Relaxed structures from a DFT study of W on In's site next to a vacancy of Zn in InGaZnO4 (P2/m)

They can include metastable forms and reference structures, such as a clean host or a free molecule. Learned potentials proposed many of the starting structures, and made any amorphous part.

A periodic cell (Ga24In23O96WZn23, net moment 1 μB), relaxed in DD-r2SCAN (24.7% exact exchange):
167
Lattice="-9.4467 3.2725 -8.5453 -1.9887 -9.8174 8.5453 -7.7065 6.545 8.5453" pbc="T T T"
O -11.377 4.899 -5.398
O -8.549 3.281 -5.272
In -7.583 1.641 -4.271
In -10.436 3.266 -4.285
In -10.437 0.018 -4.17
O -6.631 -0.017 -3.287
O -12.322 3.259 -3.288
O -9.487 -1.653 -3.151
O -9.488 1.66 -3.144
Zn -12.349 0.012 -1.26
Zn -6.665 0.005 -1.307
Zn -12.354 3.265 -1.313
Zn -6.661 3.271 -1.295
Zn -12.368 6.544 -1.29
Ga -9.501 -1.622 -1.224
Ga -9.487 1.647 -1.194
Ga -3.782 1.629 -1.232
Ga -9.504 4.902 -1.228
Ga -15.215 8.182 -1.24
O -10.388 0.007 -1.063
O -4.688 -0.017 -1.053
O -10.391 -3.259 -1.003
O -10.4 3.275 -1.03
O -7.68 -1.628 -0.879
O -13.366 1.638 -0.87
O -7.659 1.635 -0.923
O -13.361 4.896 -0.898
O -9.489 -4.901 0.928
O -3.77 -1.652 0.91
O -9.484 1.63 0.92
O -3.768 1.618 0.91
O -15.203 8.187 0.924
O -12.468 -3.286 1.021
O -9.504 -1.59 0.989
O -1.035 -0.024 1.03
O -15.185 4.931 0.976
O -9.51 4.868 1.003
O -12.471 6.561 1.026
O -6.754 -3.264 1.059
O -12.422 -0.01 1.093
O -6.762 0.015 1.072
O -12.421 3.273 1.122
O -6.762 3.256 1.077
Ga -7.66 -4.899 1.234
Ga -1.94 -1.658 1.214
Ga -13.364 -1.644 1.208
Ga -13.372 1.637 1.206
Ga -13.358 4.912 1.206
Zn -10.501 -6.542 1.298
Zn -10.499 -3.259 1.302
Zn -4.784 -3.285 1.292
Ga -7.662 -1.625 1.252
Zn -4.79 -0.01 1.29
Ga -7.672 1.637 1.322
Zn -16.205 6.542 1.304
Zn -10.472 3.227 1.427
Zn -10.472 0.042 1.456
O -13.383 -1.664 3.139
O -1.925 -1.674 3.139
O -13.394 1.629 3.139
O -7.658 -4.901 3.166
O -7.659 -1.626 3.19
O -7.729 1.641 3.241
O -16.28 3.275 3.225
O -13.353 4.927 3.151
O -7.667 4.894 3.166
O -13.373 8.186 3.162
O -4.811 -3.305 3.264
O -10.545 -3.248 3.28
O -4.818 -0.004 3.263
O -4.799 3.265 3.253
O -10.56 6.518 3.279
O -16.302 6.566 3.273
O -10.473 0.174 3.461
O -10.438 3.05 3.475
In -3.855 -1.643 4.25
In -12.485 -0.031 4.201
In -15.316 1.642 4.224
In -12.479 3.28 4.201
In -6.693 3.261 4.215
In -15.31 4.906 4.207
In -9.566 4.908 4.249
In -6.713 -6.54 4.271
In -9.57 -4.901 4.276
In -12.434 -3.284 4.277
In -6.711 -3.267 4.279
In -15.305 -1.646 4.285
In -9.577 -1.635 4.308
In -6.703 0.016 4.282
In -3.842 1.629 4.264
In -12.435 6.548 4.293
In -3.873 -4.906 4.369
W -9.68 1.639 4.834
O -8.654 0.11 5.157
O -14.342 3.278 5.24
O -2.882 -6.565 5.287
O -8.6 -6.54 5.274
O -14.319 -3.278 5.275
O -8.605 -3.267 5.278
O -2.905 -3.244 5.31
O -14.337 0.005 5.252
O -11.609 1.609 5.333
O -8.584 3.236 5.251
O -5.76 -8.177 5.381
O -11.485 -4.908 5.387
O -5.784 -4.909 5.412
O -11.515 -1.625 5.372
O -5.76 -1.634 5.375
O -17.209 1.631 5.389
O -5.745 1.65 5.371
O -11.483 4.867 5.369
O -9.796 1.827 6.814
Zn -14.377 0.008 7.223
Zn -14.394 3.29 7.208
Zn -8.64 6.543 7.225
Zn -2.917 -6.553 7.256
Ga -5.779 -4.9 7.347
Zn -8.648 -3.226 7.258
Ga -11.486 -1.64 7.308
Ga -5.776 -1.616 7.321
Ga -17.207 1.641 7.316
Ga -5.758 1.61 7.303
Zn -8.588 3.269 7.328
Ga -11.49 4.887 7.301
Ga -11.547 1.629 7.355
O -6.677 -6.552 7.526
O -12.395 -3.287 7.533
O -6.671 -3.264 7.511
O -18.109 0.002 7.516
O -12.418 -0.006 7.522
O -12.438 3.271 7.515
O -6.645 3.265 7.521
O -3.938 -8.192 7.629
O -3.93 -4.9 7.632
O -15.377 -1.628 7.613
O -6.56 0.005 7.562
O -15.377 1.648 7.628
O -9.654 4.902 7.615
O -9.669 -4.916 7.661
O -9.725 -1.711 7.688
O -11.352 1.646 9.346
O -5.752 -4.914 9.454
O -5.754 -1.664 9.502
O -11.522 -1.621 9.532
O -8.771 3.198 9.478
O -8.739 -3.283 9.618
O -14.46 0.016 9.584
O -8.786 0.05 9.647
Ga -9.653 -1.609 9.65
Zn -6.819 0.001 9.686
Ga -3.924 -8.198 9.76
Zn -6.772 -6.555 9.824
Ga -9.65 -4.907 9.765
Zn -12.493 -3.274 9.836
Zn -6.784 -3.275 9.846
Ga -15.359 -1.627 9.775
Zn -12.488 0.017 9.842
Ga -9.616 1.614 9.98
O -9.652 -1.635 11.685
O -6.819 -3.296 11.823
O -12.523 0.043 11.818
O -9.67 1.678 11.814
In -8.715 -3.268 12.784
In -11.551 -1.636 12.767
In -8.698 -0.024 12.806
O -10.6 -3.285 13.804
O -7.783 -4.923 13.923

A periodic cell (Ga24In23O96WZn23, charge +1), relaxed in r2SCAN:
167
Lattice="-9.5138 3.2959 -8.5977 -2.0024 -9.8877 8.5977 -7.7605 6.5918 8.5977" pbc="T T T"
O -11.453 4.901 -5.436
O -8.659 3.313 -5.309
In -7.656 1.644 -4.364
In -10.511 -0.026 -4.303
In -10.508 3.312 -4.184
O -6.664 0.006 -3.324
O -9.565 -1.654 -3.167
O -9.545 1.628 -3.162
O -12.437 3.326 -3.24
Zn -12.453 -0.008 -1.283
Zn -6.735 0.028 -1.347
Ga -3.808 1.617 -1.255
Zn -12.437 3.31 -1.261
Zn -6.714 3.306 -1.326
Zn -12.44 6.586 -1.322
Ga -9.565 -1.643 -1.227
Ga -9.567 1.664 -1.228
Ga -9.554 4.957 -1.201
Ga -15.319 8.206 -1.249
O -4.765 -0.015 -1.06
O -10.465 3.304 -1.057
O -10.48 -3.295 -1.037
O -10.464 0.018 -0.994
O -7.714 -1.623 -0.918
O -13.471 1.662 -0.908
O -7.727 1.667 -0.867
O -13.457 4.949 -0.868
O -3.673 -1.634 0.818
O -9.558 -4.947 0.912
O -9.554 -1.648 0.928
O -1.069 -0.08 0.944
O -3.799 1.62 0.901
O -9.568 4.943 0.921
O -12.557 -3.329 1.022
O -6.789 -3.275 1.032
O -12.555 -0.019 1.014
O -9.576 1.697 1.015
O -15.311 4.919 0.963
O -15.299 8.264 0.961
O -6.797 0.024 1.081
O -12.504 3.287 1.117
O -6.811 3.319 1.129
O -12.506 6.599 1.135
Ga -7.706 -4.929 1.22
Ga -13.466 -1.67 1.213
Ga -7.708 -1.631 1.237
Ga -13.46 1.636 1.206
Ga -13.465 4.949 1.208
Zn -16.383 6.595 1.152
Zn -10.557 -6.597 1.321
Zn -10.575 -3.3 1.293
Zn -4.818 -3.279 1.32
Zn -10.576 0.006 1.292
Zn -4.821 -0.01 1.321
Ga -7.722 1.668 1.263
Zn -10.548 3.342 1.444
Ga -1.921 -1.675 1.462
O -7.711 -4.934 3.166
O -13.457 -1.663 3.159
O -7.71 -1.632 3.185
O -13.473 1.614 3.152
O -7.743 1.688 3.242
O -13.472 4.942 3.162
O -16.392 6.593 3.239
O -13.449 8.268 3.158
O -10.613 -3.291 3.276
O -4.848 -3.25 3.297
O -1.978 -1.607 3.304
O -10.625 0.018 3.28
O -4.851 -0.031 3.295
O -16.381 3.272 3.296
O -4.84 3.289 3.27
O -7.883 4.932 3.308
O -10.498 3.525 3.482
O -10.481 6.335 3.487
In -12.567 3.257 4.202
In -12.561 6.607 4.204
In -6.77 -6.58 4.31
In -9.639 -4.939 4.287
In -3.873 -4.939 4.265
In -12.509 -3.305 4.283
In -6.762 -3.29 4.295
In -15.373 -1.658 4.289
In -9.638 -1.644 4.291
In -12.521 -0.018 4.301
In -6.762 0.003 4.327
In -15.408 1.641 4.314
In -9.657 1.636 4.31
In -3.878 1.639 4.286
In -6.727 3.309 4.29
In -15.422 4.95 4.256
In -3.901 -1.646 4.413
W -9.708 4.95 4.871
O -8.68 -6.606 5.292
O -2.921 -6.619 5.297
O -14.408 -3.311 5.296
O -8.664 -3.292 5.307
O -2.899 -3.318 5.338
O -14.416 -0.004 5.312
O -8.68 0.014 5.318
O -14.421 3.307 5.285
O -8.734 3.481 5.282
O -11.604 4.884 5.326
O -5.793 -8.298 5.382
O -11.549 -4.918 5.443
O -5.808 -4.941 5.421
O -11.558 -1.65 5.419
O -17.356 1.622 5.402
O -11.57 1.673 5.388
O -5.807 1.66 5.415
O -5.831 -1.652 5.46
O -9.86 5.149 6.869
Zn -2.943 -6.597 7.276
Zn -8.714 -3.304 7.281
Zn -14.456 0.003 7.302
Zn -8.713 0.04 7.311
Ga -17.328 1.647 7.347
Zn -14.474 3.313 7.267
Ga -5.817 -4.956 7.366
Ga -11.572 -1.652 7.358
Ga -5.827 -1.639 7.406
Ga -11.552 1.651 7.358
Ga -5.822 1.673 7.379
Ga -11.619 4.939 7.434
Zn -8.65 6.587 7.43
O -6.733 -6.624 7.539
O -18.226 -0.012 7.543
O -12.497 3.303 7.541
O -3.959 -8.259 7.643
O -12.48 -3.288 7.574
O -6.742 -3.306 7.592
O -12.477 -0.007 7.568
O -6.729 0.012 7.562
O -6.633 3.301 7.603
O -3.966 -4.959 7.673
O -9.708 -4.946 7.701
O -15.459 -1.662 7.683
O -9.732 -1.67 7.725
O -9.773 1.582 7.73
O -15.482 1.664 7.651
O -5.802 -4.972 9.503
O -5.801 -1.651 9.512
O -11.59 -1.677 9.618
O -14.556 0.021 9.606
O -11.606 1.676 9.563
O -8.821 -3.324 9.747
O -8.803 -0.016 9.686
Ga -9.719 1.676 9.714
O -8.845 3.348 9.702
Ga -3.959 -8.263 9.83
Ga -9.725 -1.651 9.826
Ga -15.458 -1.637 9.797
Zn -6.824 -6.609 9.883
Ga -9.752 -4.947 9.926
Zn -6.82 -3.312 9.869
Zn -12.582 0.014 9.884
Zn -6.835 -0.001 9.907
Zn -12.555 -3.332 10.001
O -9.746 -1.676 11.8
O -9.725 1.648 11.757
O -6.819 -3.311 11.856
O -12.644 -0.008 11.88
In -8.721 -3.311 12.802
In -11.651 -1.632 12.847
In -8.777 0.005 12.872
O -10.65 -3.409 13.858
O -7.803 -4.937 13.985

A periodic cell (Ga24In23O96WZn23, net moment 1 μB), relaxed in r2SCAN:
167
Lattice="-9.5138 3.2959 -8.5977 -2.0024 -9.8877 8.5977 -7.7605 6.5918 8.5977" pbc="T T T"
O -11.458 4.935 -5.435
O -8.608 3.305 -5.313
In -7.636 1.652 -4.3
In -10.509 3.289 -4.314
In -10.51 0.018 -4.193
O -6.679 -0.016 -3.299
O -12.409 3.281 -3.303
O -9.553 -1.667 -3.166
O -9.552 1.673 -3.16
Zn -12.437 0.014 -1.265
Zn -6.714 0.006 -1.312
Zn -12.439 3.287 -1.32
Zn -6.709 3.295 -1.3
Zn -12.456 6.589 -1.295
Ga -9.57 -1.632 -1.225
Ga -3.81 1.641 -1.235
Ga -9.556 1.658 -1.199
Ga -9.573 4.934 -1.23
Ga -15.323 8.239 -1.244
O -10.467 0.009 -1.071
O -4.727 -0.017 -1.055
O -10.47 -3.281 -1.003
O -10.479 3.296 -1.031
O -7.731 -1.639 -0.882
O -7.711 1.648 -0.918
O -13.457 1.652 -0.874
O -13.451 4.927 -0.902
O -9.559 -4.936 0.93
O -3.799 -1.665 0.911
O -9.556 1.64 0.925
O -3.798 1.63 0.911
O -15.314 8.244 0.927
O -12.55 -3.309 1.019
O -9.575 -1.599 0.99
O -1.036 -0.024 1.031
O -9.581 4.9 1.006
O -15.294 4.963 0.974
O -12.554 6.607 1.025
O -6.798 -3.287 1.061
O -12.503 -0.01 1.095
O -6.804 0.015 1.074
O -12.501 3.296 1.13
O -6.804 3.281 1.08
Ga -7.713 -4.934 1.237
Ga -13.458 -1.655 1.211
Ga -1.953 -1.67 1.218
Ga -13.465 1.649 1.211
Ga -13.451 4.946 1.21
Zn -10.574 -6.59 1.302
Zn -10.573 -3.282 1.307
Zn -4.818 -3.309 1.297
Ga -7.716 -1.636 1.256
Zn -4.823 -0.01 1.293
Ga -7.725 1.649 1.323
Zn -16.317 6.586 1.309
Zn -10.545 3.248 1.437
Zn -10.546 0.043 1.47
O -7.713 -4.936 3.182
O -13.479 -1.677 3.155
O -1.938 -1.687 3.155
O -7.715 -1.636 3.206
O -13.491 1.638 3.155
O -16.394 3.298 3.236
O -7.72 4.93 3.181
O -13.45 4.964 3.167
O -13.467 8.243 3.178
O -10.62 -3.273 3.292
O -4.845 -3.329 3.277
O -4.849 -0.003 3.274
O -7.791 1.652 3.259
O -4.831 3.288 3.265
O -16.417 6.611 3.286
O -10.635 6.565 3.291
O -10.544 0.181 3.481
O -10.509 3.066 3.494
In -12.572 -0.033 4.227
In -12.566 3.302 4.224
In -6.739 3.282 4.237
In -15.418 4.94 4.236
In -6.761 -6.587 4.296
In -9.638 -4.937 4.303
In -12.521 -3.308 4.305
In -6.759 -3.29 4.306
In -15.413 -1.657 4.312
In -3.882 -1.655 4.274
In -9.647 -1.646 4.333
In -6.748 0.018 4.303
In -3.868 1.64 4.29
In -15.424 1.653 4.253
In -9.634 4.941 4.274
In -12.522 6.595 4.321
In -3.9 -4.942 4.395
W -9.747 1.653 4.869
O -8.715 0.118 5.198
O -8.661 -6.588 5.314
O -2.903 -6.613 5.327
O -14.421 -3.302 5.315
O -8.667 -3.29 5.317
O -2.926 -3.267 5.349
O -14.438 0.005 5.292
O -14.442 3.301 5.279
O -8.641 3.256 5.288
O -5.8 -8.235 5.418
O -11.565 -4.945 5.423
O -5.825 -4.944 5.448
O -11.598 -1.637 5.41
O -5.801 -1.644 5.411
O -17.331 1.642 5.427
O -11.69 1.618 5.368
O -5.785 1.661 5.407
O -11.564 4.901 5.406
O -9.863 1.846 6.86
Zn -2.939 -6.598 7.304
Zn -8.712 -3.247 7.306
Zn -14.478 0.008 7.27
Zn -14.497 3.314 7.255
Zn -8.7 6.589 7.273
Ga -5.822 -4.933 7.395
Ga -11.565 -1.653 7.361
Ga -5.819 -1.624 7.37
Ga -11.63 1.641 7.401
Ga -5.799 1.616 7.353
Ga -17.33 1.653 7.366
Zn -8.646 3.294 7.377
Ga -11.572 4.922 7.351
O -6.73 -6.598 7.578
O -12.487 -3.313 7.586
O -6.725 -3.285 7.56
O -18.241 0.001 7.568
O -12.511 -0.006 7.576
O -6.624 0.005 7.609
O -12.532 3.294 7.568
O -6.695 3.286 7.573
O -3.962 -8.251 7.677
O -9.735 -4.951 7.709
O -3.956 -4.933 7.681
O -9.785 -1.714 7.73
O -15.481 -1.641 7.663
O -15.482 1.66 7.677
O -9.718 4.937 7.663
O -11.433 1.658 9.406
O -5.796 -4.947 9.51
O -8.827 3.218 9.531
O -5.797 -1.675 9.555
O -11.605 -1.634 9.581
O -14.557 0.015 9.638
O -8.796 -3.305 9.669
Ga -9.719 -1.618 9.709
Zn -6.867 0.001 9.747
O -8.843 0.052 9.698
Ga -3.95 -8.256 9.816
Ga -9.717 -4.941 9.821
Ga -15.466 -1.64 9.83
Zn -6.818 -6.6 9.88
Zn -12.579 -3.299 9.893
Zn -6.831 -3.297 9.902
Zn -12.576 0.017 9.899
Ga -9.681 1.625 10.04
O -9.72 -1.646 11.751
O -6.867 -3.319 11.888
O -12.61 0.042 11.883
O -9.737 1.69 11.887
In -11.633 -1.648 12.847
In -8.776 -3.292 12.864
In -8.759 -0.024 12.886
O -10.674 -3.309 13.895
O -7.838 -4.959 14.011

A periodic cell (Ga24In23O96WZn23, charge +2, net moment 1 μB), relaxed in HSEsol:
167
Lattice="-9.4319 3.2695 -8.5301 -1.9852 -9.8084 8.5301 -7.6937 6.5389 8.5301" pbc="T T T"
O -11.354 4.86 -5.399
O -8.583 3.289 -5.267
In -7.585 1.636 -4.342
In -10.405 0 -4.174
In -10.416 3.291 -4.166
O -6.613 0.01 -3.31
O -12.327 3.292 -3.234
O -9.465 -1.637 -3.117
O -9.452 1.641 -3.122
Zn -6.674 0.032 -1.346
Ga -3.777 1.607 -1.255
Zn -12.335 3.285 -1.274
Zn -6.656 3.283 -1.333
Zn -12.34 6.534 -1.318
Ga -15.197 8.138 -1.251
Ga -9.475 -1.632 -1.188
Zn -12.35 -0.002 -1.245
Ga -9.479 1.661 -1.2
Ga -9.474 4.923 -1.196
O -4.717 -0.016 -1.075
O -10.385 -3.274 -1.049
O -10.369 0.022 -0.99
O -10.382 3.283 -1.029
O -7.634 -1.61 -0.9
O -13.363 1.659 -0.893
O -7.651 1.66 -0.853
O -13.346 4.906 -0.868
O -3.633 -1.636 0.794
O -9.47 -4.908 0.896
O -9.464 -1.645 0.911
O -1.06 -0.097 0.935
O -3.773 1.603 0.892
O -9.489 4.919 0.902
O -12.449 -3.307 1.003
O -6.702 -3.255 1.038
O -12.454 -0.02 1.001
O -9.489 1.679 1.007
O -15.187 4.877 0.951
O -15.166 8.195 0.959
O -6.728 0.022 1.069
O -12.409 3.265 1.125
O -6.757 3.306 1.137
Zn -16.229 6.544 1.146
O -12.402 6.55 1.106
Ga -7.63 -4.887 1.205
Ga -13.356 -1.662 1.201
Ga -7.624 -1.622 1.221
Ga -13.357 1.628 1.184
Ga -7.642 1.656 1.241
Ga -13.352 4.915 1.187
Zn -10.467 -6.546 1.307
Zn -10.484 -3.279 1.294
Zn -4.739 -3.274 1.284
Zn -10.485 -0.001 1.265
Zn -4.772 -0.017 1.306
Zn -10.463 3.322 1.389
Ga -1.898 -1.674 1.453
O -7.646 -4.893 3.137
O -13.347 -1.659 3.13
O -13.368 1.599 3.115
O -13.367 4.924 3.128
O -13.325 8.203 3.128
O -7.644 -1.614 3.158
O -10.538 0.005 3.238
O -7.665 1.668 3.206
O -4.802 3.26 3.248
O -16.278 6.545 3.227
O -10.526 -3.264 3.257
O -4.775 -3.264 3.251
O -1.949 -1.621 3.281
O -4.806 -0.04 3.267
O -16.28 3.25 3.274
O -7.855 4.894 3.299
O -10.408 3.504 3.425
O -10.393 6.295 3.451
In -12.466 3.247 4.111
In -6.701 -3.264 4.231
In -9.557 -1.63 4.25
In -12.424 -0.026 4.232
In -9.577 1.625 4.194
In -3.844 1.623 4.243
In -15.294 4.917 4.205
In -12.452 6.56 4.177
In -6.709 -6.523 4.255
In -9.556 -4.898 4.253
In -3.861 -4.9 4.335
In -12.405 -3.281 4.251
In -15.248 -1.649 4.252
In -6.703 0.002 4.286
In -15.279 1.626 4.259
In -6.673 3.277 4.25
In -3.866 -1.638 4.359
W -9.613 4.904 4.802
O -8.601 -6.55 5.234
O -14.288 -3.286 5.246
O -8.587 -3.257 5.248
O -14.298 3.28 5.209
O -8.678 3.425 5.221
O -5.737 -8.216 5.323
O -2.909 -6.583 5.283
O -2.883 -3.274 5.32
O -14.292 -0.003 5.251
O -8.621 0.039 5.265
O -11.481 1.671 5.295
O -11.497 4.838 5.259
O -11.452 -4.88 5.396
O -5.779 -4.897 5.38
O -11.46 -1.624 5.367
O -5.779 -1.65 5.398
O -17.194 1.586 5.37
O -5.76 1.641 5.362
O -9.766 5.089 6.784
Zn -8.64 -3.286 7.205
Zn -14.355 -0.002 7.223
Zn -8.614 -0.028 7.237
Ga -11.56 1.647 7.205
Zn -14.371 3.296 7.173
Zn -2.923 -6.556 7.256
Ga -5.78 -4.918 7.318
Ga -11.478 -1.64 7.286
Ga -5.778 -1.633 7.334
Ga -17.177 1.623 7.308
Ga -5.773 1.659 7.309
Ga -11.511 4.905 7.351
Zn -8.581 6.524 7.357
O -6.68 -6.573 7.477
O -12.376 -3.255 7.501
O -6.692 -3.277 7.532
O -18.072 -0.018 7.487
O -12.382 0 7.496
O -6.673 0.007 7.49
O -9.72 1.591 7.489
O -12.408 3.283 7.477
O -6.583 3.271 7.543
O -3.93 -8.208 7.596
O -9.624 -4.903 7.64
O -3.94 -4.92 7.604
O -15.337 -1.644 7.617
O -15.34 1.656 7.594
O -9.649 -1.655 7.665
O -5.759 -4.932 9.422
O -5.77 -1.633 9.434
O -11.359 1.644 9.364
O -11.492 -1.651 9.527
O -14.411 0.025 9.529
O -8.764 0.05 9.527
O -8.778 3.285 9.605
Ga -3.929 -8.208 9.744
O -8.758 -3.284 9.691
Ga -15.32 -1.619 9.713
Zn -6.769 -6.56 9.807
Ga -9.677 -4.901 9.845
Zn -6.769 -3.287 9.79
Ga -9.65 -1.625 9.754
Zn -12.456 0.029 9.796
Zn -6.778 0.002 9.835
Zn -12.454 -3.297 9.919
Ga -9.592 1.673 9.926
O -9.649 -1.623 11.706
O -6.769 -3.288 11.765
O -12.509 0.028 11.777
O -9.638 1.631 11.786
In -8.654 -3.283 12.69
In -11.552 -1.612 12.732
In -8.688 -0.013 12.883
O -10.563 -3.374 13.732
O -7.749 -4.901 13.862

A periodic cell (Ga24In23O96WZn23, charge +1), relaxed in HSEsol:
167
Lattice="-9.4319 3.2695 -8.5301 -1.9852 -9.8084 8.5301 -7.6937 6.5389 8.5301" pbc="T T T"
O -11.355 4.863 -5.389
O -8.584 3.287 -5.262
In -10.419 -0.026 -4.27
In -7.59 1.63 -4.33
In -10.417 3.286 -4.151
O -6.607 0.006 -3.303
O -12.33 3.298 -3.22
O -9.482 -1.64 -3.147
O -9.462 1.616 -3.14
Zn -12.345 -0.008 -1.277
Zn -6.676 0.028 -1.339
Zn -12.331 3.282 -1.255
Zn -6.657 3.28 -1.323
Zn -12.335 6.533 -1.314
Ga -9.482 -1.629 -1.22
Ga -3.776 1.606 -1.248
Ga -9.483 1.65 -1.219
Ga -9.472 4.917 -1.192
Ga -15.187 8.144 -1.241
O -4.721 -0.014 -1.058
O -10.375 3.276 -1.051
O -10.389 -3.267 -1.033
O -10.374 0.018 -0.99
O -7.646 -1.61 -0.909
O -13.355 1.647 -0.899
O -7.657 1.655 -0.857
O -13.34 4.907 -0.861
O -3.642 -1.62 0.807
O -9.477 -4.906 0.903
O -9.473 -1.634 0.919
O -1.062 -0.078 0.936
O -3.769 1.609 0.894
O -9.49 4.903 0.912
O -12.449 -3.301 1.019
O -6.729 -3.247 1.027
O -12.447 -0.018 1.012
O -9.494 1.681 1.005
O -15.18 4.878 0.955
O -15.169 8.2 0.953
O -6.738 0.024 1.077
O -12.399 3.26 1.112
O -6.757 3.296 1.137
Zn -16.24 6.542 1.142
O -12.402 6.546 1.128
Ga -7.639 -4.889 1.21
Ga -13.35 -1.656 1.207
Ga -7.642 -1.618 1.229
Ga -13.345 1.623 1.2
Ga -13.349 4.908 1.201
Zn -10.468 -6.542 1.312
Zn -10.484 -3.272 1.287
Zn -4.774 -3.251 1.311
Zn -10.486 0.005 1.286
Zn -4.777 -0.01 1.313
Ga -7.655 1.654 1.257
Zn -10.459 3.313 1.433
Ga -1.905 -1.661 1.453
O -7.645 -4.894 3.144
O -13.342 -1.649 3.14
O -13.355 1.603 3.134
O -13.354 4.903 3.142
O -13.332 8.199 3.137
O -7.644 -1.62 3.163
O -7.677 1.674 3.223
O -16.249 6.541 3.22
O -10.523 -3.264 3.257
O -4.805 -3.224 3.276
O -1.96 -1.594 3.281
O -10.533 0.017 3.261
O -4.809 -0.031 3.274
O -16.238 3.246 3.277
O -4.801 3.264 3.252
O -7.842 4.894 3.302
O -10.405 3.497 3.457
O -10.39 6.287 3.46
In -3.839 -4.899 4.231
In -12.459 3.232 4.171
In -15.288 4.911 4.222
In -12.452 6.554 4.173
In -6.711 -6.526 4.273
In -9.556 -4.9 4.251
In -12.402 -3.279 4.251
In -6.703 -3.265 4.259
In -15.242 -1.644 4.256
In -9.555 -1.632 4.257
In -12.413 -0.019 4.268
In -6.704 0.001 4.293
In -15.275 1.628 4.28
In -9.574 1.62 4.278
In -3.844 1.625 4.252
In -6.671 3.279 4.26
In -3.868 -1.633 4.378
W -9.614 4.909 4.818
O -8.605 -6.552 5.242
O -14.285 -3.284 5.249
O -14.298 3.281 5.238
O -8.661 3.447 5.236
O -5.742 -8.23 5.335
O -2.895 -6.563 5.25
O -8.59 -3.268 5.257
O -2.874 -3.29 5.289
O -14.294 -0.004 5.264
O -8.604 0.011 5.27
O -11.469 1.66 5.34
O -11.497 4.846 5.274
O -11.45 -4.879 5.396
O -5.759 -4.902 5.373
O -11.458 -1.636 5.374
O -5.78 -1.64 5.412
O -17.205 1.612 5.356
O -5.757 1.644 5.368
O -9.77 5.107 6.798
Zn -2.918 -6.542 7.216
Zn -8.639 -3.281 7.218
Zn -14.331 0.004 7.241
Zn -14.348 3.288 7.207
Ga -5.768 -4.917 7.305
Ga -11.471 -1.638 7.303
Ga -5.777 -1.628 7.346
Zn -8.637 0.034 7.25
Ga -17.178 1.635 7.288
Ga -11.454 1.637 7.298
Ga -5.77 1.656 7.32
Ga -11.514 4.9 7.366
Zn -8.578 6.536 7.366
O -6.677 -6.569 7.477
O -12.373 -3.262 7.51
O -6.685 -3.281 7.529
O -18.068 -0.01 7.479
O -12.37 -0.007 7.504
O -6.669 0.009 7.5
O -12.386 3.277 7.474
O -6.567 3.274 7.543
O -3.925 -8.189 7.587
O -9.624 -4.907 7.644
O -3.931 -4.918 7.615
O -15.326 -1.646 7.623
O -15.347 1.652 7.594
O -9.644 -1.661 7.668
O -9.69 1.56 7.673
O -5.754 -4.932 9.428
O -5.752 -1.641 9.438
O -11.49 -1.663 9.535
O -14.432 0.02 9.536
O -11.507 1.663 9.486
O -8.727 -0.018 9.617
Ga -9.635 1.66 9.639
O -8.769 3.319 9.632
O -8.749 -3.301 9.686
Ga -15.325 -1.623 9.722
Ga -3.926 -8.196 9.753
Zn -6.767 -6.555 9.81
Zn -6.763 -3.287 9.796
Ga -9.641 -1.639 9.753
Zn -12.474 0.014 9.809
Zn -6.775 -0.003 9.834
Ga -9.675 -4.907 9.854
Zn -12.449 -3.303 9.924
O -9.663 -1.661 11.713
O -9.642 1.635 11.669
O -6.764 -3.285 11.771
O -12.534 -0.009 11.793
In -8.648 -3.28 12.705
In -11.55 -1.616 12.75
In -8.701 0.007 12.77
O -10.559 -3.373 13.744
O -7.74 -4.897 13.869
